Relaxed structures: Fd-3m SrPd2(110) on Fm-3m TaC(100)

2 cells of SrPd2(110) on 9 of TaC(100), with [1-12] along [011]; the film is strained by +4.5% and −1.5% in the plane and −0.9% along its normal. The learned potential PET-MAD placed the film on the substrate, for up to three pairs of terminations. DFT then relaxed up to 6 Å on each side of the interface, with the rest of the substrate held and the rest of the film rigid, and the same atoms of each slab alone.

The strained slab of Fd-3m SrPd2(110) alone (40 Pd and 20 Sr atoms), relaxed in r2SCAN+rVV10:
60
Lattice="-9.4512 0 0 -3.1504 -9.4512 0 0 0 25.6" pbc="T T F"
Pd -10.264 -5.535 6.682
Pd -5.492 -5.519 6.681
Pd -8.642 -0.793 6.681
Pd -3.964 -0.81 6.682
Sr -8.018 -7.381 7.549
Sr -1.717 -2.656 7.549
Sr -4.589 -8.399 7.55
Sr -7.739 -3.673 7.55
Pd -11.028 -7.89 8.032
Pd -3.152 -5.527 8.034
Pd -4.728 -3.164 8.032
Pd -6.303 -0.801 8.034
Pd -5.567 -5.558 9.291
Pd -10.189 -5.496 9.292
Pd -8.718 -0.832 9.291
Pd -3.888 -0.77 9.292
Sr -9.417 -8.489 10.587
Pd -6.303 -7.889 10.595
Sr -3.188 -7.289 10.587
Pd -7.878 -5.526 10.62
Sr -3.116 -3.764 10.587
Pd -9.453 -3.164 10.595
Sr -6.339 -2.564 10.587
Pd -1.577 -0.801 10.62
Pd -10.241 -5.526 11.981
Pd -5.515 -5.527 11.98
Pd -8.665 -0.801 11.98
Pd -3.94 -0.801 11.981
Sr -4.726 -8.519 13.353
Pd -11.027 -7.891 13.354
Sr -7.878 -7.258 13.353
Pd -3.152 -5.529 13.351
Sr -7.877 -3.793 13.353
Pd -4.727 -3.165 13.354
Sr -1.578 -2.532 13.353
Pd -6.302 -0.803 13.351
Pd -10.208 -5.507 14.72
Pd -5.542 -5.55 14.722
Pd -8.693 -0.824 14.722
Pd -3.908 -0.781 14.72
Sr -9.449 -8.537 15.984
Sr -3.154 -7.247 15.985
Sr -3.148 -3.811 15.984
Sr -6.304 -2.522 15.985
Pd -6.298 -7.891 16.147
Pd -7.875 -5.526 16.131
Pd -9.449 -3.165 16.147
Pd -1.574 -0.8 16.131
Pd -5.596 -5.601 17.538
Pd -10.153 -5.456 17.539
Pd -8.746 -0.875 17.538
Pd -3.852 -0.731 17.539
Pd -11.029 -7.891 18.489
Pd -4.728 -3.166 18.489
Pd -3.149 -5.528 18.578
Pd -6.299 -0.802 18.578
Sr -4.482 -8.345 18.899
Sr -8.12 -7.428 18.888
Sr -7.632 -3.619 18.899
Sr -1.82 -2.702 18.888

The interface (54 C, 40 Pd, 20 Sr and 54 Ta atoms), relaxed in r2SCAN+rVV10:
168
Lattice="-9.4512 0 0 -3.1504 -9.4512 0 0 0 40.32" pbc="T T F"
C -12.598 -9.448 7.082
C -9.447 -9.448 7.082
C -6.297 -9.448 7.082
C -9.447 -6.298 7.082
C -6.297 -6.298 7.082
C -3.147 -6.298 7.082
C -9.447 -3.148 7.082
C -6.297 -3.148 7.082
C -3.147 -3.148 7.082
Ta -11.022 -7.872 7.304
Ta -7.872 -7.872 7.304
Ta -4.721 -7.872 7.304
Ta -11.022 -4.722 7.304
Ta -7.872 -4.722 7.304
Ta -4.721 -4.722 7.304
Ta -7.872 -1.571 7.304
Ta -4.721 -1.571 7.304
Ta -1.571 -1.571 7.304
C -11.026 -7.875 9.362
C -7.875 -7.875 9.362
C -4.725 -7.875 9.362
Ta -9.451 -6.301 9.441
Ta -6.3 -6.301 9.441
Ta -3.15 -6.301 9.441
C -7.875 -4.725 9.362
C -4.725 -4.725 9.362
C -1.575 -4.725 9.362
Ta -9.451 -3.151 9.441
Ta -6.3 -3.151 9.441
Ta -3.15 -3.151 9.441
C -7.875 -1.575 9.362
C -4.725 -1.575 9.362
C -1.575 -1.575 9.362
Ta -6.3 0 9.441
Ta -3.15 0 9.441
Ta 0 0 9.441
Ta -11.026 -7.876 11.613
Ta -7.876 -7.876 11.613
Ta -4.726 -7.876 11.613
C -9.451 -6.301 11.613
C -6.301 -6.301 11.613
C -3.15 -6.301 11.613
Ta -7.876 -4.726 11.613
Ta -4.726 -4.726 11.613
Ta -1.575 -4.726 11.613
C -9.451 -3.15 11.613
C -6.301 -3.15 11.613
C -3.15 -3.15 11.613
Ta -7.876 -1.575 11.613
Ta -4.726 -1.575 11.613
Ta -1.575 -1.575 11.613
C -6.301 0 11.613
C -3.15 0 11.613
C 0 0 11.613
C -11.025 -7.877 13.822
C -7.875 -7.877 13.818
C -4.728 -7.877 13.813
Ta -9.455 -6.302 13.846
Ta -3.153 -6.291 13.85
C -7.876 -4.723 13.819
C -4.727 -4.725 13.81
C -1.577 -4.723 13.813
C -7.874 -1.575 13.825
C -4.723 -1.576 13.82
C -1.576 -1.577 13.814
Ta -9.446 -0.002 13.845
Ta -6.305 -6.306 13.855
Ta -9.457 -3.152 13.852
Ta -6.292 -3.15 13.861
Ta -3.151 -3.147 13.864
Ta -6.294 -0.001 13.858
Ta -3.153 -0.008 13.856
Ta -11.029 -7.886 16.032
Ta -7.883 -7.875 16.034
Ta -4.712 -7.875 16.017
Ta -7.873 -4.717 16.03
Ta -4.733 -4.723 16.01
Ta -1.58 -4.739 16.034
Ta -7.864 -1.579 16.04
Ta -4.747 -1.568 16.043
Ta -1.575 -1.572 16.025
C -6.301 -9.449 16.08
C -9.452 -6.298 16.079
C -6.301 -6.306 16.069
C -3.151 -6.302 16.082
C -9.456 -3.153 16.064
C -6.299 -3.15 16.101
C -3.156 -3.146 16.095
C -9.448 -0.007 16.066
C -6.306 0.001 16.093
Ta -6.282 -6.297 18.146
Ta -9.511 -3.137 18.149
Ta -9.432 -9.422 18.198
C -4.719 -7.87 18.205
Ta -9.457 -6.306 18.178
Ta -3.17 -6.272 18.184
C -7.855 -4.74 18.227
Ta -6.244 -3.155 18.224
Ta -3.162 -3.159 18.178
Ta -9.45 -0.032 18.17
Ta -3.156 -0.011 18.168
C -11.03 -7.872 18.282
C -4.73 -4.734 18.345
C -7.888 -1.573 18.329
C -7.871 -7.855 18.408
C -1.597 -4.732 18.357
C -4.721 -1.565 18.391
C -1.573 -1.587 18.373
Pd -4.687 -8.173 20.204
Pd -8.194 -4.343 20.187
Pd -11.197 -8.155 20.317
Pd -7.643 -1.555 20.436
Sr -10.959 -5.173 21.149
Sr -1.152 -1.622 21.147
Sr -4.663 -1.081 21.123
Sr -7.694 -7.088 21.216
Pd -4.481 -5.848 21.374
Pd -5.983 -3.671 21.407
Pd -10.013 -8.571 22.648
Pd -3.613 -3.566 22.638
Pd -5.266 -8.409 22.71
Pd -8.429 -3.643 22.677
Sr -2.876 -6.681 23.902
Pd -9.23 -6.075 23.936
Pd -7.646 -8.471 24.011
Sr -6.1 -5.462 23.976
Pd -1.304 -3.643 23.995
Sr -6.05 -1.975 24.019
Pd -2.86 -1.294 23.982
Sr -9.174 -0.694 24.021
Pd -9.997 -8.408 25.368
Pd -5.268 -8.405 25.39
Pd -8.422 -3.714 25.381
Pd -3.677 -3.68 25.361
Pd -2.905 -8.418 26.718
Sr -7.63 -6.682 26.72
Pd -4.48 -6.054 26.721
Sr -10.782 -5.421 26.72
Pd -6.055 -3.692 26.718
Sr -1.329 -1.957 26.72
Pd -7.63 -1.329 26.721
Sr -4.481 -0.696 26.72
Pd -9.994 -8.416 28.09
Pd -5.268 -8.415 28.091
Pd -8.419 -3.69 28.091
Pd -3.693 -3.69 28.09
Sr -2.879 -6.675 29.414
Sr -6.066 -5.428 29.411
Sr -6.029 -1.949 29.414
Sr -9.217 -0.703 29.411
Pd -7.642 -8.413 29.475
Pd -9.208 -6.061 29.502
Pd -1.341 -3.687 29.475
Pd -2.907 -1.335 29.502
Pd -5.298 -8.435 30.75
Pd -8.448 -3.71 30.75
Pd -9.925 -8.361 30.884
Pd -3.624 -3.636 30.884
Pd -2.871 -8.387 32.006
Pd -4.474 -6.035 31.95
Pd -6.022 -3.662 32.006
Pd -7.625 -1.31 31.95
Sr -7.428 -6.447 32.428
Sr -10.986 -5.498 32.368
Sr -1.127 -1.722 32.428
Sr -4.685 -0.772 32.368
Pd -5.272 -8.376 33.34
Pd -8.422 -3.651 33.34

The strained slab of Fd-3m SrPd2(110) alone (40 Pd and 20 Sr atoms), relaxed in r2SCAN+rVV10:
60
Lattice="-9.4512 0 0 -3.1504 -9.4512 0 0 0 26.88" pbc="T T F"
Pd -4.995 -8.522 6.797
Pd -8.146 -3.795 6.797
Sr -7.127 -6.576 7.718
Sr -0.834 -1.856 7.728
Sr -10.657 -5.6 7.811
Sr -4.362 -0.869 7.808
Pd -12.037 -8.525 8.146
Pd -5.735 -3.797 8.144
Pd -4.172 -6.173 8.202
Pd -7.325 -1.448 8.203
Pd -9.623 -8.47 9.271
Pd -3.322 -3.744 9.271
Pd -5.011 -8.573 9.391
Pd -8.16 -3.848 9.391
Pd -7.338 -8.532 10.671
Sr -2.572 -6.798 10.728
Pd -8.905 -6.178 10.654
Sr -5.768 -5.561 10.729
Pd -10.488 -3.807 10.671
Sr -5.721 -2.073 10.727
Pd -2.604 -1.452 10.654
Sr -8.917 -0.834 10.731
Pd -9.672 -8.531 12.059
Pd -4.982 -8.546 12.082
Pd -8.132 -3.821 12.082
Pd -3.371 -3.806 12.059
Pd -12.055 -8.545 13.427
Sr -7.329 -6.809 13.43
Pd -4.178 -6.181 13.431
Sr -10.48 -5.549 13.429
Pd -5.754 -3.82 13.427
Sr -1.028 -2.084 13.43
Pd -7.329 -1.456 13.431
Sr -4.18 -0.823 13.429
Pd -9.692 -8.543 14.799
Pd -4.967 -8.543 14.801
Pd -8.117 -3.817 14.801
Pd -3.392 -3.817 14.799
Sr -2.577 -6.802 16.124
Sr -5.765 -5.555 16.121
Sr -5.728 -2.076 16.124
Sr -8.915 -0.83 16.121
Pd -7.34 -8.54 16.185
Pd -8.907 -6.188 16.211
Pd -10.491 -3.814 16.185
Pd -2.606 -1.462 16.211
Pd -4.996 -8.563 17.459
Pd -8.147 -3.837 17.459
Pd -9.624 -8.488 17.594
Pd -3.323 -3.763 17.594
Pd -12.021 -8.515 18.716
Pd -4.173 -6.162 18.66
Pd -5.72 -3.789 18.716
Pd -7.323 -1.437 18.66
Sr -7.126 -6.574 19.138
Sr -10.684 -5.625 19.078
Sr -0.826 -1.849 19.138
Sr -4.384 -0.899 19.078
Pd -4.97 -8.503 20.05
Pd -8.121 -3.778 20.05

The interface (54 C, 40 Pd, 20 Sr and 54 Ta atoms), relaxed in r2SCAN+rVV10:
168
Lattice="-9.4512 0 0 -3.1504 -9.4512 0 0 0 40.32" pbc="T T F"
C -12.598 -9.448 7.246
C -9.447 -9.448 7.246
C -6.297 -9.448 7.246
C -9.447 -6.298 7.246
C -6.297 -6.298 7.246
C -3.147 -6.298 7.246
C -9.447 -3.148 7.246
C -6.297 -3.148 7.246
C -3.147 -3.148 7.246
Ta -11.022 -7.872 7.469
Ta -7.872 -7.872 7.469
Ta -4.721 -7.872 7.469
Ta -11.022 -4.722 7.469
Ta -7.872 -4.722 7.469
Ta -4.721 -4.722 7.469
Ta -7.872 -1.571 7.469
Ta -4.721 -1.571 7.469
Ta -1.571 -1.571 7.469
C -11.026 -7.875 9.527
C -7.875 -7.875 9.527
C -4.725 -7.875 9.527
C -7.875 -4.725 9.527
C -4.725 -4.725 9.527
C -1.575 -4.725 9.527
C -7.875 -1.575 9.527
C -4.725 -1.575 9.527
C -1.575 -1.575 9.527
Ta -9.451 -6.301 9.606
Ta -6.3 -6.301 9.606
Ta -3.15 -6.301 9.606
Ta -9.451 -3.151 9.606
Ta -6.3 -3.151 9.606
Ta -3.15 -3.151 9.606
Ta -6.3 0 9.606
Ta -3.15 0 9.606
Ta 0 0 9.606
Ta -11.026 -7.876 11.777
Ta -7.876 -7.876 11.777
Ta -4.726 -7.876 11.777
C -9.451 -6.301 11.777
C -6.301 -6.301 11.777
C -3.15 -6.301 11.777
Ta -7.876 -4.726 11.777
Ta -4.726 -4.726 11.777
Ta -1.575 -4.726 11.777
C -9.451 -3.15 11.777
C -6.301 -3.15 11.777
C -3.15 -3.15 11.777
Ta -7.876 -1.575 11.777
Ta -4.726 -1.575 11.777
Ta -1.575 -1.575 11.777
C -6.301 0 11.777
C -3.15 0 11.777
C 0 0 11.777
Ta -6.301 -9.447 14.026
Ta -3.149 -9.446 14.028
C -11.026 -7.876 13.992
C -7.876 -7.874 13.98
C -4.727 -7.874 13.986
Ta -9.452 -6.303 14.031
Ta -6.301 -6.299 14.031
Ta -3.152 -6.301 14.032
C -7.877 -4.728 13.98
C -4.727 -4.726 13.993
C -1.575 -4.728 13.986
Ta -9.452 -3.156 14.026
Ta -6.3 -3.152 14.016
Ta -3.152 -3.154 14.028
C -7.876 -1.577 13.973
C -4.726 -1.573 13.972
C -1.575 -1.575 13.982
Ta -6.302 0.001 14.017
C -9.455 -9.442 16.226
C -6.304 -9.448 16.227
Ta -11.039 -7.863 16.199
Ta -7.885 -7.872 16.206
Ta -4.705 -7.875 16.213
Ta -7.867 -4.726 16.207
Ta -4.718 -4.741 16.199
Ta -1.596 -4.727 16.211
C -9.45 -3.155 16.229
C -6.299 -3.159 16.226
C -3.158 -3.149 16.221
Ta -7.861 -1.565 16.17
Ta -4.745 -1.587 16.168
Ta -1.575 -1.575 16.179
C -9.446 -0.002 16.223
C -9.458 -6.291 16.27
C -6.296 -6.311 16.271
C -3.151 -6.3 16.274
Ta -9.428 -3.119 18.287
Ta -6.294 -3.138 18.342
Ta -3.185 -3.107 18.293
Ta -9.422 -0.044 18.297
Ta -6.309 -0.011 18.338
Ta -3.179 -0.032 18.285
Ta -9.473 -6.286 18.364
Ta -6.279 -6.316 18.367
Ta -3.15 -6.3 18.426
C -11.024 -7.879 18.53
C -7.88 -7.882 18.52
C -4.725 -7.899 18.538
C -7.875 -4.72 18.518
C -4.729 -4.722 18.537
C -1.579 -4.703 18.54
C -7.87 -1.593 18.5
C -4.732 -1.557 18.487
C -1.578 -1.575 18.661
Pd -11.016 -8.441 20.632
Pd -4.782 -4.132 20.641
Pd -6.356 -1.573 20.707
Sr -4.608 -9.15 21.137
Sr -1.734 -3.441 21.138
Sr -7.972 -8.123 21.167
Pd -3.185 -6.293 21.197
Sr -7.828 -4.488 21.164
Pd -4.074 -1.659 22.291
Pd -8.614 -1.492 22.296
Pd -10.226 -6.31 22.351
Pd -5.596 -6.283 22.35
Pd -6.339 -8.683 23.729
Pd -9.487 -3.908 23.73
Pd -1.617 -1.57 23.661
Sr -9.516 -9.318 23.757
Sr -3.152 -8.021 23.816
Pd -7.914 -6.297 23.763
Sr -3.227 -4.559 23.812
Sr -6.317 -3.269 23.762
Pd -10.282 -6.28 25.093
Pd -5.549 -6.305 25.093
Pd -8.712 -1.553 25.069
Pd -3.973 -1.581 25.067
Sr -4.766 -9.285 26.458
Pd -11.067 -8.656 26.459
Sr -7.918 -8.024 26.457
Pd -3.191 -6.295 26.455
Sr -7.916 -4.559 26.458
Pd -4.766 -3.931 26.459
Sr -1.617 -3.298 26.457
Pd -6.342 -1.569 26.455
Pd -10.28 -6.292 27.827
Pd -5.554 -6.292 27.829
Pd -8.705 -1.567 27.829
Pd -3.979 -1.567 27.827
Sr -9.457 -9.255 29.195
Pd -6.341 -8.655 29.226
Sr -3.229 -8.053 29.194
Pd -7.917 -6.293 29.195
Sr -3.156 -4.529 29.195
Pd -9.491 -3.93 29.226
Sr -6.38 -3.328 29.194
Pd -1.616 -1.567 29.195
Pd -10.235 -6.273 30.504
Pd -5.596 -6.312 30.505
Pd -8.746 -1.586 30.505
Pd -3.934 -1.547 30.504
Pd -11.069 -8.656 31.743
Pd -3.191 -6.295 31.74
Pd -4.768 -3.93 31.743
Pd -6.341 -1.569 31.74
Sr -4.607 -9.144 32.281
Sr -8.079 -8.171 32.287
Sr -7.758 -4.418 32.281
Sr -1.778 -3.445 32.287
Pd -10.315 -6.32 33.107
Pd -5.521 -6.265 33.108
Pd -4.014 -1.594 33.107
Pd -8.671 -1.54 33.108

The strained slab of Fd-3m SrPd2(110) alone (40 Pd and 20 Sr atoms), relaxed in r2SCAN+rVV10:
60
Lattice="-9.4512 0 0 -3.1504 -9.4512 0 0 0 25.6" pbc="T T F"
Sr -4.543 -9.11 6.713
Sr -8.174 -8.181 6.717
Sr -7.693 -4.38 6.712
Sr -1.874 -3.459 6.716
Pd -3.208 -6.285 7.026
Pd -6.358 -1.558 7.026
Pd -11.085 -8.648 7.114
Pd -4.784 -3.922 7.114
Pd -5.662 -6.37 8.059
Pd -10.206 -6.201 8.059
Pd -8.812 -1.644 8.059
Pd -3.904 -1.475 8.059
Pd -6.359 -8.649 9.445
Pd -9.509 -3.923 9.445
Pd -7.934 -6.285 9.464
Pd -1.633 -1.56 9.464
Sr -9.499 -9.287 9.607
Sr -3.219 -8.013 9.607
Sr -3.199 -4.562 9.607
Sr -6.368 -3.286 9.607
Pd -10.282 -6.282 10.855
Pd -5.586 -6.291 10.856
Pd -8.736 -1.565 10.856
Pd -3.981 -1.556 10.855
Sr -4.783 -9.277 12.248
Pd -11.084 -8.649 12.249
Sr -7.935 -8.017 12.248
Pd -3.209 -6.288 12.246
Sr -7.934 -4.552 12.248
Pd -4.783 -3.924 12.249
Sr -1.635 -3.291 12.248
Pd -6.359 -1.562 12.246
Pd -10.298 -6.285 13.618
Pd -5.572 -6.285 13.619
Pd -8.722 -1.56 13.619
Pd -3.997 -1.56 13.618
Sr -9.474 -9.248 14.986
Pd -6.358 -8.648 15.016
Sr -3.247 -8.046 14.985
Pd -7.934 -6.286 14.985
Sr -3.174 -4.522 14.986
Pd -9.509 -3.922 15.016
Sr -6.397 -3.321 14.985
Pd -1.633 -1.56 14.985
Pd -10.253 -6.265 16.295
Pd -5.613 -6.305 16.296
Pd -8.764 -1.579 16.296
Pd -3.952 -1.54 16.295
Pd -11.087 -8.648 17.533
Pd -3.209 -6.287 17.531
Pd -4.786 -3.923 17.533
Pd -6.359 -1.562 17.531
Sr -4.625 -9.137 18.072
Sr -8.096 -8.163 18.077
Sr -7.775 -4.411 18.072
Sr -1.795 -3.438 18.077
Pd -10.332 -6.313 18.897
Pd -5.538 -6.258 18.898
Pd -4.032 -1.587 18.897
Pd -8.689 -1.533 18.898
